Relaxed structures: TiAl3

In TiAl3, every Ti atom was replaced by Cu, Nb or Ta. Each began in the structure of TiAl3, and the atoms and the lattice relaxed within its symmetry.

TiAl3 (Pm-3m), relaxed in AM05 (VASP):
{"group": "Pm-3m", "cell": {"a": 3.947}, "sites": [["Al", "3c", 0, 0.5, 0.5], ["Ti", "1a", 0, 0, 0]]}

CuAl3 (Pm-3m), relaxed in AM05 (VASP):
{"group": "Pm-3m", "cell": {"a": 3.89}, "sites": [["Al", "3c", 0, 0.5, 0.5], ["Cu", "1a", 0, 0, 0]]}

CuAl3 (Pm-3m), relaxed in SCAN+rVV10 (VASP):
{"group": "Pm-3m", "cell": {"a": 3.875}, "sites": [["Al", "3c", 0, 0.5, 0.5], ["Cu", "1a", 0, 0, 0]]}

CuAl3 (Pm-3m), relaxed in r2SCAN+rVV10 (our DFT code):
{"group": "Pm-3m", "cell": {"a": 3.88}, "sites": [["Al", "3c", 0, 0.5, 0.5], ["Cu", "1a", 0, 0, 0]]}

NbAl3 (Pm-3m), relaxed in AM05 (VASP):
{"group": "Pm-3m", "cell": {"a": 3.963}, "sites": [["Al", "3c", 0, 0.5, 0.5], ["Nb", "1a", 0, 0, 0]]}

NbAl3 (Pm-3m), relaxed in SCAN+rVV10 (VASP):
{"group": "Pm-3m", "cell": {"a": 3.962}, "sites": [["Al", "3c", 0, 0.5, 0.5], ["Nb", "1a", 0, 0, 0]]}

NbAl3 (Pm-3m), relaxed in r2SCAN+rVV10 (our DFT code):
{"group": "Pm-3m", "cell": {"a": 3.968}, "sites": [["Al", "3c", 0, 0.5, 0.5], ["Nb", "1a", 0, 0, 0]]}

TaAl3 (Pm-3m), relaxed in AM05 (VASP):
{"group": "Pm-3m", "cell": {"a": 3.966}, "sites": [["Al", "3c", 0, 0.5, 0.5], ["Ta", "1a", 0, 0, 0]]}

TaAl3 (Pm-3m), relaxed in SCAN+rVV10 (VASP):
{"group": "Pm-3m", "cell": {"a": 3.955}, "sites": [["Al", "3c", 0, 0.5, 0.5], ["Ta", "1a", 0, 0, 0]]}

TaAl3 (Pm-3m), relaxed in r2SCAN+rVV10 (our DFT code):
{"group": "Pm-3m", "cell": {"a": 3.964}, "sites": [["Al", "3c", 0, 0.5, 0.5], ["Ta", "1a", 0, 0, 0]]}

CuAl3 (Pm-3m), held on the lattice of TiAl3, relaxed in r2SCAN (our DFT code):
{"group": "Pm-3m", "cell": {"a": 3.956}, "sites": [["Al", "3c", 0, 0.5, 0.5], ["Cu", "1a", 0, 0, 0]]}

CuAl3 (Pm-3m), held on the lattice of TiAl3, relaxed in PBEsol (our DFT code):
{"group": "Pm-3m", "cell": {"a": 3.948}, "sites": [["Al", "3c", 0, 0.5, 0.5], ["Cu", "1a", 0, 0, 0]]}

CuAl3 (Pm-3m), held on the lattice of TiAl3, relaxed in AM05 (VASP):
{"group": "Pm-3m", "cell": {"a": 3.947}, "sites": [["Al", "3c", 0, 0.5, 0.5], ["Cu", "1a", 0, 0, 0]]}

CuAl3 (Pm-3m), held on the lattice of TiAl3, relaxed in SCAN+rVV10 (VASP):
{"group": "Pm-3m", "cell": {"a": 3.946}, "sites": [["Al", "3c", 0, 0.5, 0.5], ["Cu", "1a", 0, 0, 0]]}

CuAl3 (Pm-3m), held on the lattice of TiAl3, relaxed in r2SCAN+rVV10 (our DFT code):
{"group": "Pm-3m", "cell": {"a": 3.95}, "sites": [["Al", "3c", 0, 0.5, 0.5], ["Cu", "1a", 0, 0, 0]]}
